Relaxed structures from a DFT study of the 180° domain wall on (11-20) in wurtzite Al0.833Y0.167N

They can include metastable forms and reference structures, such as a clean host or a free molecule. Learned potentials proposed many of the starting structures, and made any amorphous part.

The alloy with the wall at one place (Al100N120Y20), relaxed in r2SCAN+rVV10:
240
Lattice="10.1454 0 0 0 11.1735 0 -0.0759 2.9585 24.2252" pbc="T T T"
N 0.435 10.33 0.604
N 2.755 3.146 0.69
Y 5.032 3.174 0.716
Al 2.308 10.457 0.741
N 7.826 3.108 0.836
Al 9.841 3.164 0.816
N 0.225 4.938 0.807
Al 9.923 8.634 0.766
N 2.979 8.715 0.821
N 5.381 10.521 0.827
Al 2.179 4.959 0.908
Al 7.439 4.982 0.878
N 5.562 5.265 0.928
Al 4.85 8.714 0.859
Al 7.324 10.591 0.894
N 8.027 8.861 1.175
N 0.463 7.576 2.132
Al 4.664 0.31 2.332
N 2.719 0.391 2.295
Y 10.07 0.39 2.347
N 7.874 0.452 2.311
Al 2.278 2.287 2.336
Al 2.311 7.687 2.263
N 0.405 2.525 2.425
Al 4.818 5.949 2.432
N 7.997 5.922 2.441
Al 9.9 5.862 2.386
N 5.392 7.778 2.4
Al 7.34 2.202 2.462
N 2.896 5.846 2.46
Al 7.307 7.737 2.51
N 5.435 2.021 2.554
N 2.745 8.712 3.823
N 5.453 4.889 3.881
Al 4.672 8.648 3.896
N 4.906 10.537 3.943
N 2.897 3.065 3.978
Al 4.82 3.082 3.963
N 7.987 3.146 4.021
Al 2.288 4.888 4.024
Al 7.368 4.957 3.995
Y 10.005 8.63 4.006
Al 2.431 10.618 4.033
Al 9.916 3.219 4.057
N 0.357 5.058 4.063
N 7.794 8.528 4.111
Y 7.163 10.625 4.156
N 0.527 10.696 4.261
N 5.294 7.555 5.387
N 5.431 2.198 5.495
Al 4.862 5.708 5.46
Al 4.704 11.617 5.509
Al 2.29 2.226 5.628
Al 7.394 2.275 5.642
N 7.941 5.848 5.606
Al 7.328 7.634 5.623
N 0.406 2.304 5.65
N 2.973 5.545 5.652
Al 9.837 5.853 5.694
N 2.837 11.549 5.744
Al 10.016 11.631 5.722
Y 2.391 7.665 5.755
N 8.172 11.736 5.785
N 0.204 7.633 5.933
N 5.739 10.753 6.75
N 5.557 4.853 6.945
Al 4.827 3.139 7.03
Al 9.897 3.135 7.249
N 8.025 3.177 7.187
N 0.298 4.938 7.249
Al 2.186 4.872 7.245
Al 7.414 4.96 7.203
N 7.834 8.737 7.242
Y 5.038 8.789 7.183
Al 7.547 10.697 7.197
N 2.886 3.095 7.269
Al 9.786 8.725 7.341
N 0.249 10.599 7.329
Al 2.165 10.639 7.368
N 2.822 8.893 7.548
N 5.526 2.311 8.48
Al 7.385 2.308 8.713
Y 4.77 5.987 8.682
Y 5.009 11.464 8.712
Al 2.238 2.169 8.824
N 2.478 5.989 8.809
N 7.972 5.968 8.787
Al 9.997 5.967 8.811
N 0.302 2.22 8.85
Al 7.46 7.8 8.918
N 0.163 7.85 8.934
Al 2.099 7.863 8.939
N 2.719 11.555 8.923
N 7.849 11.575 8.88
Al 9.853 11.583 8.871
N 5.576 7.925 9.076
N 7.452 3.324 10.294
Y 5.116 3.111 10.436
Al 0.498 3.178 10.519
N 2.425 3.153 10.506
Al 8.146 5.027 10.456
N 10.089 4.995 10.504
Al 2.913 10.53 10.548
Al 8.005 10.547 10.53
N 9.917 10.634 10.499
Al 2.687 5.09 10.55
N 4.546 5.126 10.581
N 7.551 8.738 10.569
Al 0.311 8.802 10.586
N 2.221 8.768 10.59
Al 5.559 8.818 10.679
N 4.809 10.486 10.673
Al 0.45 11.456 12.049
Y 8.047 2.206 12.063
N 7.75 5.922 12.114
Al 0.339 5.972 12.14
Al 8.12 7.815 12.099
N 9.994 7.805 12.142
Al 2.842 7.878 12.137
N 7.252 11.343 12.051
N 2.311 11.434 12.099
N 4.664 1.921 12.191
Al 2.76 2.12 12.17
N 0.146 2.22 12.162
N 2.258 6.01 12.173
Y 5.496 6.077 12.206
N 4.704 8.08 12.169
Al 5.369 11.391 12.172
N 9.804 10.428 13.433
N 7.253 8.754 13.507
Al 7.913 10.502 13.569
Al 0.427 8.705 13.708
Al 5.362 8.809 13.741
Al 2.935 10.616 13.701
Al 0.482 3.244 13.797
N 2.422 3.18 13.804
Al 8.104 4.987 13.79
Al 2.814 5.076 13.777
N 10.019 5.056 13.771
N 2.34 8.762 13.79
N 4.856 10.615 13.822
Y 5.233 3.083 13.931
N 7.452 3.235 13.878
N 4.646 5.154 13.951
N 2.281 11.656 15.111
Al 2.914 7.72 15.327
N 4.947 7.788 15.334
N 10.045 7.821 15.329
N 7.551 11.502 15.3
Y 0.091 11.558 15.265
Al 7.97 2.358 15.437
N 9.857 2.545 15.392
N 7.303 5.725 15.357
N 2.289 5.919 15.387
Al 5.392 5.924 15.429
Al 0.405 5.972 15.391
Y 7.842 7.834 15.39
Al 5.501 11.433 15.398
Al 2.856 2.216 15.463
N 4.773 1.994 15.811
N 4.926 10.402 16.809
N 2.222 8.411 16.915
Y 2.739 10.527 16.939
N 2.244 3.212 16.982
N 7.344 3.213 17.023
Al 0.347 3.283 16.998
Al 2.878 5.023 16.976
N 4.798 5.021 16.968
Al 7.96 5.004 16.982
N 9.887 5.103 17.001
Al 0.367 8.606 17.018
Al 5.426 8.661 16.979
Al 8.007 10.621 17.046
Al 5.411 3.248 17.095
N 10.006 10.472 17.22
N 7.331 8.863 17.303
N 4.724 7.63 18.355
N 7.507 11.766 18.388
Al 5.41 5.904 18.533
N 7.35 5.936 18.55
Al 2.852 7.674 18.485
Y 5.294 11.741 18.516
N 9.934 2.315 18.584
Al 2.833 2.435 18.639
Al 8.012 2.361 18.577
Al 0.352 5.931 18.62
N 2.264 5.867 18.613
N 9.93 7.754 18.622
N 4.7 2.662 18.698
Al 8.014 7.735 18.67
Al 0.44 11.647 18.67
N 2.359 11.788 18.738
N 2.368 8.838 19.955
Al 0.435 8.763 20.129
Al 0.342 3.222 20.192
N 2.237 3.219 20.228
N 7.348 3.264 20.165
Al 2.878 4.998 20.202
N 9.852 5.038 20.192
Al 7.947 5.056 20.171
N 4.828 5.165 20.204
Y 5.298 8.618 20.236
Y 8.034 10.621 20.17
Al 5.412 3.331 20.255
N 7.521 8.474 20.291
N 0.097 10.658 20.257
Al 2.786 10.727 20.253
N 4.692 10.713 20.366
N 7.165 11.891 21.691
N 9.876 13.457 21.748
N 2.153 5.688 21.784
Al 0.3 5.867 21.821
Al 5.477 5.896 21.829
N 7.417 5.887 21.822
N -0.052 7.812 21.834
Al 5.313 11.715 21.781
Al 2.876 13.485 21.783
N 4.766 13.501 21.769
Al 7.942 13.562 21.763
Al 8.084 7.691 21.862
Y 2.65 7.797 21.949
Al 0.427 11.635 21.868
N 2.332 11.64 21.892
N 4.853 7.63 22.18
N 4.769 4.855 23.183
Al 0.372 3.19 23.304
N 2.295 3.19 23.343
Al 5.413 3.157 23.33
Al 2.862 4.947 23.332
N 7.436 8.592 23.346
N 9.856 10.702 23.32
N 7.349 3.213 23.384
Al 7.947 4.997 23.416
Al 5.486 8.812 23.436
Al 0.275 8.935 23.446
Al 2.942 10.728 23.434
N 4.977 10.693 23.399
N 9.857 5.004 23.45
Y 7.607 10.768 23.486
N 2.189 9.064 23.662

The alloy with the wall at one place (Al100N120Y20), relaxed in r2SCAN+rVV10:
240
Lattice="10.1454 0 0 0 11.1735 0 -0.0759 2.9585 24.2252" pbc="T T T"
N 0.44 10.33 0.607
N 2.758 3.148 0.701
Y 5.032 3.173 0.733
Al 2.313 10.459 0.746
N 7.826 3.11 0.839
Al 9.844 3.166 0.819
N 0.229 4.939 0.812
Al 9.926 8.634 0.77
N 2.981 8.716 0.825
N 5.382 10.524 0.835
Al 2.182 4.96 0.915
Al 7.438 4.983 0.881
N 5.56 5.266 0.934
Al 4.852 8.716 0.861
Al 7.326 10.592 0.894
N 8.029 8.863 1.177
N 0.466 7.575 2.135
Al 4.669 0.309 2.344
N 2.724 0.391 2.304
Y 10.074 0.393 2.345
N 7.879 0.454 2.307
Al 2.283 2.289 2.346
Al 2.313 7.689 2.267
N 0.41 2.526 2.425
Al 4.819 5.949 2.441
N 7.999 5.922 2.441
Al 9.901 5.861 2.39
N 5.394 7.779 2.4
Al 7.342 2.203 2.463
N 2.897 5.848 2.47
Al 7.309 7.735 2.509
N 5.439 2.021 2.573
N 2.75 8.718 3.824
N 5.452 4.89 3.893
Al 4.678 8.649 3.898
N 2.901 3.067 3.991
Al 4.821 3.084 3.982
N 7.988 3.143 4.013
Al 2.287 4.887 4.036
Al 7.37 4.956 3.992
Y 10.009 8.627 4.009
N 4.924 10.537 3.956
Al 2.424 10.621 4.036
Al 9.918 3.217 4.053
N 0.358 5.053 4.068
N 7.8 8.523 4.109
Y 7.18 10.62 4.145
N 0.523 10.697 4.26
N 5.296 7.555 5.383
N 5.427 2.201 5.523
Al 4.85 5.712 5.471
Al 4.71 11.614 5.518
Al 2.301 2.231 5.645
N 0.414 2.303 5.639
Al 7.39 2.269 5.629
N 7.95 5.846 5.596
Al 7.333 7.63 5.621
N 2.963 5.541 5.669
Al 9.849 5.845 5.705
N 2.841 11.551 5.743
Al 10.01 11.627 5.724
Y 2.397 7.665 5.755
N 8.164 11.73 5.786
N 0.211 7.623 5.929
N 5.721 10.774 6.797
N 5.544 4.871 6.957
Al 4.868 3.135 7.08
N 8.01 3.182 7.145
Al 9.875 3.134 7.212
Al 7.405 4.959 7.172
N 7.835 8.733 7.233
Y 5.045 8.789 7.18
Al 7.538 10.696 7.207
N 2.903 3.085 7.318
N 0.304 4.943 7.29
Al 2.212 4.877 7.289
Al 9.808 8.71 7.338
N 0.248 10.573 7.308
Al 2.158 10.637 7.345
N 2.831 8.899 7.543
N 5.611 2.348 8.57
Al 7.471 2.297 8.725
Y 4.933 11.505 8.72
N 0.231 2.166 8.776
Al 2.095 2.182 8.831
Y 4.869 5.945 8.759
N 7.925 6.007 8.75
Al 9.871 5.974 8.834
N 2.602 5.946 8.879
N 0.247 7.831 8.936
Al 7.428 7.847 8.919
N 7.886 11.521 8.899
Al 9.837 11.504 8.884
N 2.681 11.583 8.916
Al 2.162 7.856 8.972
N 5.572 7.97 9.115
N 8.136 3.308 10.157
Y 4.62 3.079 10.358
Al 10.018 3.201 10.375
N 5.668 4.912 10.437
Al 7.509 5.052 10.369
N 0.32 10.566 10.435
N 2.325 3.164 10.492
N 0.155 5.107 10.501
Al 2.036 5.076 10.522
N 2.822 8.745 10.543
N 7.998 8.73 10.481
Al 9.875 8.737 10.535
Al 7.332 10.518 10.488
Al 2.214 10.595 10.478
Al 4.759 8.81 10.565
N 5.445 10.527 10.624
N 5.394 1.988 12
Y 7.637 2.264 12.016
Al 7.29 7.921 12.026
N 8.002 11.329 11.979
Al 9.875 11.411 11.991
N 2.784 11.538 12.031
Al 2.069 2.145 12.113
N 2.681 5.918 12.089
N 7.812 6.022 12.123
Al 9.791 6.028 12.097
N 0.314 7.781 12.079
Al 2.243 7.767 12.08
N 5.367 8.066 12.11
Al 4.777 11.461 12.071
N 0.121 2.175 12.154
Y 5.011 5.983 12.177
N 9.924 10.386 13.546
N 7.311 8.882 13.626
Al 8.012 10.54 13.634
Al 0.455 8.69 13.748
Al 2.896 10.603 13.709
N 2.318 3.148 13.777
Al 0.326 3.279 13.811
Al 2.782 5.014 13.797
N 9.918 5.087 13.765
N 2.398 8.733 13.759
Al 5.415 8.873 13.764
N 4.832 10.66 13.79
Y 5.171 2.992 13.91
Al 7.977 5.007 13.851
N 7.391 3.266 13.952
N 4.626 5.042 14.061
N 2.282 11.647 15.117
Al 2.932 7.707 15.308
N 4.941 7.783 15.313
N 10.065 7.809 15.341
N 7.554 11.542 15.311
Y 0.108 11.599 15.301
N 9.819 2.579 15.421
N 7.275 5.753 15.419
N 2.261 5.905 15.372
Al 0.38 5.968 15.389
Y 7.871 7.84 15.409
Al 5.502 11.438 15.385
Al 2.817 2.214 15.471
Al 7.938 2.376 15.469
Al 5.386 5.913 15.459
N 4.74 1.98 15.838
N 4.935 10.393 16.786
N 2.234 8.405 16.902
Y 2.751 10.522 16.945
N 2.226 3.217 16.987
Al 0.329 3.301 17.018
Al 2.865 5.028 16.981
N 4.777 5.035 17.005
Al 7.945 5.012 17.015
N 9.873 5.115 17.016
Al 0.378 8.607 17.023
Al 5.43 8.654 16.97
N 7.321 3.225 17.058
Al 5.39 3.262 17.103
Al 8.007 10.629 17.051
N 10.007 10.472 17.229
N 7.332 8.87 17.311
N 4.725 7.64 18.358
N 7.502 11.772 18.392
Al 2.854 7.678 18.483
Y 5.291 11.749 18.496
N 9.927 2.318 18.596
Al 2.828 2.439 18.645
Al 8.001 2.368 18.595
Al 0.346 5.94 18.63
N 2.256 5.874 18.619
Al 5.404 5.912 18.554
N 7.345 5.948 18.577
N 9.93 7.762 18.628
N 4.691 2.665 18.709
Al 8.014 7.743 18.681
Al 0.439 11.65 18.677
N 2.356 11.792 18.737
N 2.368 8.847 19.951
Al 0.434 8.771 20.133
Al 0.337 3.226 20.202
N 2.232 3.224 20.235
N 7.344 3.271 20.181
Al 2.875 5.002 20.209
N 9.849 5.043 20.202
Al 7.944 5.062 20.187
N 4.822 5.169 20.219
Y 5.3 8.63 20.238
Y 8.031 10.63 20.174
Al 5.407 3.335 20.264
N 7.523 8.484 20.301
N 0.095 10.664 20.263
Al 2.789 10.736 20.253
N 4.695 10.728 20.357
N 7.166 11.896 21.699
N 2.153 5.694 21.793
Al 0.3 5.872 21.828
Al 5.475 5.904 21.84
N 7.415 5.894 21.834
N -0.05 7.817 21.839
Al 5.314 11.722 21.781
Al 2.875 13.49 21.79
N 4.763 13.506 21.778
N 9.875 13.46 21.757
Al 7.941 13.567 21.773
Al 8.084 7.697 21.868
Y 2.649 7.804 21.947
Al 0.427 11.639 21.873
N 2.333 11.643 21.895
N 4.851 7.639 22.18
N 4.771 4.862 23.195
Al 0.375 3.193 23.309
N 2.297 3.195 23.349
Al 5.412 3.162 23.338
Al 2.864 4.953 23.34
N 9.859 10.704 23.325
N 7.348 3.218 23.391
Al 7.946 5 23.422
N 7.434 8.595 23.353
Al 5.484 8.814 23.442
Al 2.944 10.73 23.437
N 4.978 10.696 23.4
N 9.857 5.006 23.457
Al 0.279 8.937 23.451
Y 7.609 10.769 23.489
N 2.193 9.065 23.668

The alloy with the wall at one place (Al100N120Y20), relaxed in r2SCAN+rVV10:
240
Lattice="10.1454 0 0 0 11.1735 0 -0.0759 2.9585 24.2252" pbc="T T T"
N 0.439 10.326 0.606
N 2.755 3.144 0.702
Y 5.028 3.167 0.733
Al 2.312 10.456 0.746
N 7.824 3.106 0.843
Al 9.842 3.165 0.82
N 0.227 4.937 0.812
Al 9.925 8.631 0.767
N 2.977 8.712 0.824
N 5.377 10.521 0.838
Al 2.181 4.957 0.916
Al 7.433 4.979 0.888
N 5.554 5.26 0.94
Al 4.848 8.712 0.864
Al 7.321 10.587 0.895
N 8.026 8.858 1.178
N 0.463 7.572 2.133
N 2.721 0.388 2.306
Y 10.069 0.393 2.339
N 7.875 0.452 2.306
Al 2.279 2.287 2.349
Al 2.31 7.687 2.268
Al 4.666 0.306 2.351
N 0.407 2.525 2.427
Al 4.813 5.946 2.445
N 7.994 5.918 2.445
Al 9.898 5.859 2.39
N 5.387 7.776 2.406
Al 7.337 2.2 2.465
N 2.892 5.846 2.472
Al 7.303 7.731 2.51
N 5.434 2.019 2.579
N 2.744 8.718 3.827
N 5.445 4.89 3.899
Al 4.673 8.65 3.905
N 2.895 3.065 3.995
Al 4.814 3.082 3.988
N 7.98 3.14 4.016
Al 2.28 4.886 4.038
Al 7.363 4.955 3.995
Y 10.001 8.624 4.003
N 4.926 10.536 3.964
Al 2.412 10.62 4.037
Al 9.912 3.215 4.053
N 0.351 5.051 4.068
N 7.792 8.52 4.11
Y 7.179 10.618 4.143
N 0.51 10.697 4.255
N 5.285 7.558 5.395
N 5.417 2.198 5.532
Al 4.84 5.714 5.474
Al 4.702 11.609 5.529
Al 2.292 2.228 5.647
N 0.404 2.3 5.639
Al 7.38 2.267 5.63
N 7.943 5.847 5.598
Al 7.322 7.63 5.622
N 2.953 5.543 5.67
Al 9.843 5.846 5.702
N 2.831 11.547 5.742
Al 9.999 11.625 5.722
Y 2.392 7.669 5.762
N 8.15 11.726 5.794
N 0.204 7.623 5.922
N 5.703 10.776 6.824
N 5.535 4.868 6.955
Al 4.852 3.135 7.087
N 8.001 3.18 7.143
Al 9.868 3.134 7.212
Al 7.395 4.955 7.168
N 7.823 8.73 7.235
Y 5.036 8.786 7.203
Al 7.523 10.694 7.216
N 2.889 3.083 7.321
N 0.296 4.944 7.287
Al 2.207 4.877 7.29
Al 9.805 8.707 7.333
N 0.241 10.571 7.301
Al 2.154 10.637 7.348
N 2.825 8.898 7.557
N 5.592 2.377 8.597
Al 7.455 2.307 8.721
Y 4.935 11.518 8.749
N 0.219 2.166 8.775
Al 2.083 2.183 8.843
Y 4.888 5.93 8.772
N 7.891 5.995 8.757
Al 9.843 5.966 8.829
N 2.619 5.938 8.883
N 0.255 7.815 8.921
Al 7.413 7.84 8.917
N 7.872 11.529 8.912
Al 9.828 11.507 8.871
N 2.682 11.585 8.916
Al 2.176 7.848 8.99
N 5.556 7.964 9.147
N 8.11 3.307 10.158
Y 4.597 3.09 10.394
Al 9.998 3.191 10.38
Al 7.488 5.057 10.406
N 0.313 10.569 10.399
N 2.302 3.161 10.509
N 5.633 4.945 10.515
N 0.133 5.092 10.473
Al 2.002 5.07 10.497
N 8.003 8.719 10.45
Al 9.873 8.734 10.494
Al 7.348 10.497 10.498
Al 2.216 10.598 10.475
N 2.835 8.731 10.581
Al 4.802 8.821 10.616
N 5.455 10.543 10.65
N 5.386 1.97 12.022
Y 7.571 2.215 11.961
Al 7.367 7.897 12.044
N 8.027 11.277 12.039
Al 9.876 11.385 11.989
N 2.811 11.539 12.039
N 2.559 5.928 12.099
N 7.875 5.999 12.125
Al 9.805 5.977 12.104
Y 4.8 6.083 12.146
N 0.278 7.768 12.059
Al 2.163 7.812 12.139
Al 4.752 11.443 12.126
N 0.081 2.179 12.18
Al 2.049 2.185 12.188
N 5.504 8.125 12.196
N 0.395 10.382 13.374
N 7.983 8.85 13.504
Al 9.863 8.694 13.588
Al 2.236 10.556 13.569
Al 7.31 10.566 13.582
N 2.671 3.152 13.721
Al 2.11 4.953 13.679
N 0.176 5.063 13.706
N 2.886 8.723 13.704
N 5.396 10.646 13.745
Y 4.994 3.057 13.843
Al 9.74 3.296 13.786
Al 7.334 5.092 13.781
Al 4.809 8.849 13.757
N 7.763 3.282 13.887
N 5.446 5.127 13.898
N 2.24 11.664 15.081
Y -0.009 11.544 15.201
N 2.31 5.89 15.334
Al 2.93 7.673 15.33
N 10.011 7.829 15.323
Al 2.798 2.213 15.422
Al 0.358 6.003 15.402
N 4.992 7.786 15.368
Y 7.762 7.913 15.439
Al 5.514 11.478 15.426
N 7.564 11.542 15.352
Al 7.927 2.36 15.526
N 9.816 2.519 15.473
N 7.396 5.818 15.507
Al 5.478 5.954 15.506
N 4.785 2.013 15.796
N 4.88 10.414 16.772
N 2.217 8.397 16.889
Y 2.692 10.539 16.887
N 2.247 3.207 16.967
Al 0.355 3.279 17.015
Al 2.867 5.02 16.954
N 4.781 5.032 16.968
Al 8.004 5.026 17.044
N 9.921 5.1 17.024
Al 0.358 8.607 16.995
Al 5.401 8.69 17.013
Al 5.398 3.262 17.09
N 7.322 3.252 17.065
Al 8.015 10.652 17.084
N 10.011 10.486 17.2
N 7.3 8.923 17.382
N 4.714 7.637 18.372
N 7.485 11.799 18.401
Al 5.404 5.909 18.548
Al 2.844 7.682 18.481
Y 5.264 11.738 18.504
N 9.931 2.322 18.604
Al 2.831 2.437 18.633
Al 8.003 2.381 18.604
Al 0.362 5.939 18.633
N 2.269 5.87 18.609
N 7.348 5.952 18.594
N 9.928 7.763 18.618
N 4.697 2.665 18.697
Al 8.013 7.749 18.7
Al 0.441 11.656 18.664
N 2.364 11.786 18.723
N 2.357 8.842 19.95
Al 0.427 8.771 20.129
Al 0.341 3.226 20.203
N 2.236 3.22 20.227
N 7.345 3.276 20.187
Al 2.878 5 20.203
N 9.853 5.045 20.204
Al 7.947 5.067 20.198
N 4.824 5.165 20.213
Y 8.022 10.632 20.168
Al 2.784 10.727 20.243
Al 5.409 3.331 20.259
N 7.53 8.483 20.323
Y 5.309 8.62 20.25
N 0.088 10.666 20.25
N 4.692 10.714 20.366
N 7.165 11.894 21.7
N 2.155 5.69 21.789
Al 0.302 5.87 21.831
Al 5.475 5.897 21.841
N 7.414 5.892 21.844
N -0.048 7.814 21.843
Al 5.313 11.716 21.784
Al 2.874 13.485 21.784
N 4.763 13.501 21.774
N 9.875 13.459 21.757
Al 7.941 13.565 21.775
Al 8.088 7.693 21.884
Y 2.646 7.802 21.945
Al 0.424 11.636 21.866
N 2.33 11.638 21.888
N 4.849 7.631 22.187
N 4.768 4.855 23.194
Al 0.375 3.189 23.309
N 2.297 3.19 23.346
Al 5.409 3.156 23.337
Al 2.863 4.948 23.338
N 9.858 10.701 23.321
N 7.345 3.213 23.393
Al 7.945 4.995 23.428
N 7.43 8.591 23.364
Al 5.481 8.81 23.448
Al 2.941 10.728 23.435
N 4.976 10.693 23.403
N 9.857 5.003 23.459
Al 0.28 8.936 23.453
Y 7.608 10.765 23.488
N 2.193 9.062 23.668
